Relaxed structures: Pm-3m ErMg(110) on Cc Cu2GeS3(010)

2 cells of ErMg(110) on 1 of Cu2GeS3(010), with [1-1-1] along [100]; the film is strained by −0.7% and −1.6% in the plane and +0.5% along its normal. The learned potential PET-MAD placed the film on the substrate, for up to three pairs of terminations. DFT then relaxed up to 6 Å on each side of the interface, with the rest of the substrate held and the rest of the film rigid, and the same atoms of each slab alone.

The interface (16 Cu, 10 Er, 8 Ge, 10 Mg and 24 S atoms), relaxed in r2SCAN+rVV10:
68
Lattice="6.4006 0 0 2.0957 6.0674 0 0 0 48" pbc="T T F"
S 4.347 5.29 7.247
S 6.481 2.336 7.34
Ge 4.618 3.259 7.928
Cu 0.426 0.239 8.035
Cu 5.266 6.007 9.238
S 3.253 2.242 9.296
Cu 1.083 2.986 9.318
S 7.461 5.287 9.389
S 6.411 2.219 11.214
Cu 4.253 3.042 11.198
S 4.297 5.325 11.197
Ge 2.177 5.94 11.167
S 3.251 2.277 13.086
Ge 1.139 2.917 13.119
S 7.448 5.258 13.065
Cu 5.296 6.067 13.093
S 6.424 2.263 14.906
Cu 2.129 6.066 14.914
Cu 4.281 3.032 14.959
S 4.271 5.297 14.967
S 3.2 2.224 16.808
Cu 1.048 3.033 16.779
S 7.499 5.311 16.786
Ge 5.387 5.951 16.753
S 4.248 5.258 18.65
S 6.451 2.277 18.671
Ge 4.34 2.917 18.704
Cu 2.096 6.067 18.679
S 3.224 2.263 20.491
Cu 1.081 3.032 20.544
Cu 5.329 6.066 20.498
S 7.472 5.297 20.552
Ge 2.187 5.951 22.338
S 6.4 2.224 22.393
Cu 4.249 3.033 22.364
S 4.299 5.311 22.372
Cu 3.249 0.046 24.2
S 3.252 2.292 24.248
S 7.441 5.263 24.233
Ge 1.132 2.911 24.33
S 4.296 5.307 26.009
Cu 4.259 3.047 26.118
Cu 2.142 6.052 26.056
S 6.405 2.263 26.176
S 3.273 2.245 28.043
S 7.567 5.291 28.024
Cu 7.398 2.924 28.11
Ge 4.686 5.705 28.138
Er 5.244 1.362 29.502
Er 2.957 4.326 29.848
Mg 6.219 4.365 30.081
Mg 1.949 1.377 30.155
Mg 4.122 2.82 32.448
Mg 8.32 5.955 32.446
Er 7.319 2.908 32.65
Er 5.144 5.894 32.678
Mg 1.992 1.37 35.227
Er 5.193 1.37 35.227
Er 3.04 4.404 35.227
Mg 6.241 4.404 35.227
Mg 4.118 2.89 37.888
Mg 8.366 5.923 37.888
Er 7.314 2.887 37.971
Er 5.162 5.921 37.971
Er 5.188 1.371 40.524
Er 3.035 4.405 40.524
Mg 1.988 1.374 40.667
Mg 6.236 4.408 40.667

The strained slab of Pm-3m ErMg(110) alone (10 Er and 10 Mg atoms), relaxed in r2SCAN+rVV10:
20
Lattice="6.4006 0 0 2.0957 6.0674 0 0 0 24" pbc="T T F"
Mg 1.998 1.376 6.582
Mg 6.248 4.406 6.582
Er 5.198 1.373 6.875
Er 3.048 4.409 6.875
Er 7.323 2.891 9.26
Er 5.171 5.925 9.258
Mg 4.123 2.891 9.431
Mg 8.371 5.925 9.432
Mg 1.999 1.374 12.005
Er 5.199 1.374 12.005
Er 3.047 4.408 12.005
Mg 6.247 4.408 12.005
Mg 4.125 2.893 14.666
Er 7.321 2.891 14.749
Er 5.168 5.925 14.749
Mg 8.373 5.927 14.666
Er 5.194 1.375 17.302
Er 3.042 4.409 17.302
Mg 1.994 1.378 17.445
Mg 6.243 4.411 17.445
